Relaxed structures: Y4Ir3Au

The amount of Ta in Y4Ir3Au was varied, by putting it in place of one Y atom (13-fold site) in cells of 32, 16 and 8 atoms. In each cell the atoms and the lattice relaxed.

Y4Ir3Au (P4/mmm), relaxed in LDA (GPAW):
{"group": "P4/mmm", "cell": {"a": 3.339, "c": 14.037}, "sites": [["Au", "1d", 0.5, 0.5, 0.5], ["Ir", "1c", 0.5, 0.5, 0], ["Ir", "2h", 0.5, 0.5, 0.2444], ["Y", "2g", 0, 0, 0.1206], ["Y", "2g", 0, 0, 0.3624]]}

Y4Ir3Au (P4/mmm), relaxed in MS2 (VASP):
{"group": "P4/mmm", "cell": {"a": 3.383, "c": 14.28}, "sites": [["Au", "1d", 0.5, 0.5, 0.5], ["Ir", "1c", 0.5, 0.5, 0], ["Ir", "2h", 0.5, 0.5, 0.2441], ["Y", "2g", 0, 0, 0.1205], ["Y", "2g", 0, 0, 0.3624]]}

Y4Ir3Au (P4/mmm), relaxed in HSE06 (our DFT code):
{"group": "P4/mmm", "cell": {"a": 3.379, "c": 14.42}, "sites": [["Au", "1d", 0.5, 0.5, 0.5], ["Ir", "1c", 0.5, 0.5, 0], ["Ir", "2h", 0.5, 0.5, 0.2439], ["Y", "2g", 0, 0, 0.1209], ["Y", "2g", 0, 0, 0.363]]}

Y4Ir3Au (P4/mmm), relaxed in HISS (our DFT code):
{"group": "P4/mmm", "cell": {"a": 3.357, "c": 14.565}, "sites": [["Au", "1d", 0.5, 0.5, 0.5], ["Ir", "1c", 0.5, 0.5, 0], ["Ir", "2h", 0.5, 0.5, 0.243], ["Y", "2g", 0, 0, 0.1203], ["Y", "2g", 0, 0, 0.3622]]}

Ta substituting for Y (13-fold site) in Y4Ir3Au (P4/mmm), 6.25% Ta, relaxed in r2SCAN (our DFT code):
{"group": "I4mm", "cell": {"a": 6.842, "c": 28.08}, "sites": [["Au", "8c", 0.2303, 0.2303, 0.2458], ["Ir", "8c", 0.2329, 0.2329, 0.1267], ["Ir", "8c", 0.247, 0.247, 0.5013], ["Ir", "8c", 0.2473, 0.2473, 0.8772], ["Ta", "2a", 0, 0, 0.1751], ["Y", "2a", 0, 0, 0.0583], ["Y", "2a", 0, 0, 0.3195], ["Y", "2a", 0, 0, 0.4399], ["Y", "2a", 0, 0, 0.5629], ["Y", "2a", 0, 0, 0.6839], ["Y", "2a", 0, 0, 0.8151], ["Y", "2a", 0, 0, 0.9387], ["Y", "4b", 0, 0.5, 0.062], ["Y", "4b", 0, 0.5, 0.1828], ["Y", "4b", 0, 0.5, 0.3172], ["Y", "4b", 0, 0.5, 0.4395]]}

Ta substituting for Y (13-fold site) in Y4Ir3Au (P4/mmm), 6.25% Ta, relaxed in PBEsol (our DFT code):
{"group": "I4mm", "cell": {"a": 6.794, "c": 27.711}, "sites": [["Au", "8c", 0.2302, 0.2302, 0.2459], ["Ir", "8c", 0.2338, 0.2338, 0.1263], ["Ir", "8c", 0.2469, 0.2469, 0.5013], ["Ir", "8c", 0.2469, 0.2469, 0.8774], ["Ta", "2a", 0, 0, 0.1756], ["Y", "2a", 0, 0, 0.0583], ["Y", "2a", 0, 0, 0.3197], ["Y", "2a", 0, 0, 0.4398], ["Y", "2a", 0, 0, 0.5628], ["Y", "2a", 0, 0, 0.6839], ["Y", "2a", 0, 0, 0.815], ["Y", "2a", 0, 0, 0.9388], ["Y", "4b", 0, 0.5, 0.0618], ["Y", "4b", 0, 0.5, 0.1828], ["Y", "4b", 0, 0.5, 0.3172], ["Y", "4b", 0, 0.5, 0.4395]]}

Ta substituting for Y (13-fold site) in Y4Ir3Au (P4/mmm), 6.25% Ta, relaxed in HSE06 (our DFT code):
{"group": "I4mm", "cell": {"a": 6.781, "c": 28.402}, "sites": [["Au", "8c", 0.2297, 0.2297, 0.2451], ["Ir", "8c", 0.2337, 0.2337, 0.1262], ["Ir", "8c", 0.2471, 0.2471, 0.5016], ["Ir", "8c", 0.2476, 0.2476, 0.8777], ["Ta", "2a", 0, 0, 0.1747], ["Y", "2a", 0, 0, 0.0591], ["Y", "2a", 0, 0, 0.3193], ["Y", "2a", 0, 0, 0.4402], ["Y", "2a", 0, 0, 0.5637], ["Y", "2a", 0, 0, 0.6839], ["Y", "2a", 0, 0, 0.8149], ["Y", "2a", 0, 0, 0.9392], ["Y", "4b", 0, 0.5, 0.0626], ["Y", "4b", 0, 0.5, 0.1824], ["Y", "4b", 0, 0.5, 0.3168], ["Y", "4b", 0, 0.5, 0.4397]]}

Ta substituting for Y (13-fold site) in Y4Ir3Au (P4/mmm), 6.25% Ta, relaxed in HISS (our DFT code):
{"group": "I4mm", "cell": {"a": 6.744, "c": 28.594}, "sites": [["Au", "8c", 0.2285, 0.2285, 0.2447], ["Ir", "8c", 0.2347, 0.2347, 0.1261], ["Ir", "8c", 0.2474, 0.2474, 0.5016], ["Ir", "8c", 0.2478, 0.2478, 0.8778], ["Ta", "2a", 0, 0, 0.1746], ["Y", "2a", 0, 0, 0.0592], ["Y", "2a", 0, 0, 0.3194], ["Y", "2a", 0, 0, 0.4403], ["Y", "2a", 0, 0, 0.5636], ["Y", "2a", 0, 0, 0.6845], ["Y", "2a", 0, 0, 0.8148], ["Y", "2a", 0, 0, 0.9394], ["Y", "4b", 0, 0.5, 0.0624], ["Y", "4b", 0, 0.5, 0.1826], ["Y", "4b", 0, 0.5, 0.3167], ["Y", "4b", 0, 0.5, 0.4399]]}

Ta substituting for Y (13-fold site) in Y4Ir3Au (P4/mmm), 12.5% Ta, relaxed in r2SCAN (our DFT code):
16
Lattice="-3.3887 3.3887 0 -3.3887 -3.3887 0 3.3887 0 14.1158" pbc="T T T"
Ir -1.694 -1.694 0.04
Ir -1.694 1.694 0.04
Y 0 0 1.704
Y -3.389 0 1.768
Ir -1.694 -1.694 3.712
Ir -1.694 1.694 3.712
Ta 0 0 4.957
Y -3.389 0 5.217
Au -1.694 -1.694 6.889
Au -1.694 1.694 6.889
Y 0 0 8.88
Y -3.389 0 8.963
Ir -1.694 -1.694 10.625
Ir -1.694 1.694 10.625
Y -3.389 0 12.397
Y 0 0 12.391

Ta substituting for Y (13-fold site) in Y4Ir3Au (P4/mmm), 12.5% Ta, relaxed in PBEsol (our DFT code):
16
Lattice="-3.3649 3.3649 0 -3.3649 -3.3649 0 3.3649 0 13.9354" pbc="T T T"
Ir -1.682 -1.682 0.04
Ir -1.682 1.682 0.04
Y -3.365 0 1.742
Y 0 0 1.689
Ir -1.682 -1.682 3.651
Ir -1.682 1.682 3.651
Ta 0 0 4.913
Y -3.365 0 5.148
Au -1.682 -1.682 6.802
Au -1.682 1.682 6.802
Y -3.365 0 8.843
Y 0 0 8.769
Ir -1.682 -1.682 10.493
Ir -1.682 1.682 10.493
Y -3.365 0 12.24
Y 0 0 12.233

Ta substituting for Y (13-fold site) in Y4Ir3Au (P4/mmm), 12.5% Ta, relaxed in HSE06 (our DFT code):
16
Lattice="-3.3627 3.3627 0 -3.3627 -3.3627 0 3.3627 0 14.2456" pbc="T T T"
Ir -1.681 -1.681 0.05
Ir -1.681 1.681 0.05
Y 0 0 1.739
Y -3.363 0 1.801
Ir -1.681 -1.681 3.737
Ir -1.681 1.681 3.737
Ta 0 0 5.016
Y -3.363 0 5.253
Au -1.681 -1.681 6.922
Au -1.681 1.681 6.922
Y -3.363 0 9.035
Y 0 0 8.963
Ir -1.681 -1.681 10.731
Ir -1.681 1.681 10.731
Y -3.363 0 12.518
Y 0 0 12.514

Ta substituting for Y (13-fold site) in Y4Ir3Au (P4/mmm), 12.5% Ta, relaxed in HISS (our DFT code):
16
Lattice="-3.3523 3.3523 0 -3.3523 -3.3523 0 3.3523 0 14.2745" pbc="T T T"
Ir -1.676 -1.676 0.057
Ir -1.676 1.676 0.057
Y 0 0 1.747
Y -3.352 0 1.805
Ir -1.676 -1.676 3.744
Ir -1.676 1.676 3.744
Ta 0 0 5.045
Y -3.352 0 5.262
Au -1.676 -1.676 6.908
Au -1.676 1.676 6.908
Y 0 0 8.983
Y -3.352 0 9.053
Ir -1.676 -1.676 10.756
Ir -1.676 1.676 10.756
Y -3.352 0 12.548
Y 0 0 12.546

Ta substituting for Y (13-fold site) in Y4Ir3Au (P4/mmm), 25% Ta, relaxed in r2SCAN (our DFT code):
8
Lattice="3.3401 0 0 0 3.3401 0 0 0 14.2762" pbc="T T T"
Ir 1.67 1.67 0
Y 0 0 1.739
Ir 1.67 1.67 4.023
Ta 0 0 5.183
Au 1.67 1.67 6.901
Y 0 0 8.956
Ir 1.67 1.67 10.682
Y 0 0 12.483

Ta substituting for Y (13-fold site) in Y4Ir3Au (P4/mmm), 25% Ta, relaxed in PBEsol (our DFT code):
8
Lattice="3.3151 0 0 0 3.3151 0 0 0 14.119" pbc="T T T"
Ir 1.658 1.658 0.002
Y 0 0 1.729
Ir 1.658 1.658 3.946
Ta 0 0 5.132
Au 1.658 1.658 6.826
Y 0 0 8.859
Ir 1.658 1.658 10.571
Y 0 0 12.351

Ta substituting for Y (13-fold site) in Y4Ir3Au (P4/mmm), 25% Ta, relaxed in LDA (GPAW):
8
Lattice="3.2844 0 0 0 3.2844 0 0 0 13.9916" pbc="T T T"
Ir 1.642 1.642 0
Y 0 0 1.712
Ir 1.642 1.642 3.895
Ta 0 0 5.082
Au 1.642 1.642 6.78
Y 0 0 8.782
Ir 1.642 1.642 10.479
Y 0 0 12.241

Ta substituting for Y (13-fold site) in Y4Ir3Au (P4/mmm), 25% Ta, relaxed in MS2 (VASP):
8
Lattice="3.3264 0 0 0 3.3264 0 0 0 14.1608" pbc="T T T"
Ir 1.663 1.663 0.007
Y 0 0 1.745
Ir 1.663 1.663 3.98
Ta 0 0 5.148
Au 1.663 1.663 6.832
Y 0 0 8.87
Ir 1.663 1.663 10.596
Y 0 0 12.385

Ta substituting for Y (13-fold site) in Y4Ir3Au (P4/mmm), 25% Ta, relaxed in HSE06 (our DFT code):
8
Lattice="3.3024 0 0 0 3.3024 0 0 0 14.5433" pbc="T T T"
Y 0 0 1.764
Ir 1.651 1.651 4.108
Ta 0 0 5.276
Au 1.651 1.651 7.013
Y 0 0 9.139
Ir 1.651 1.651 10.894
Y 0 0 12.718
Ir 1.651 1.651 14.534

Ta substituting for Y (13-fold site) in Y4Ir3Au (P4/mmm), 25% Ta, relaxed in HISS (our DFT code):
8
Lattice="3.2909 0 0 0 3.2909 0 0 0 14.573" pbc="T T T"
Y 0 0 1.761
Ir 1.645 1.645 4.12
Ta 0 0 5.295
Au 1.645 1.645 7.016
Y 0 0 9.163
Ir 1.645 1.645 10.92
Y 0 0 12.744
Ir 1.645 1.645 14.56
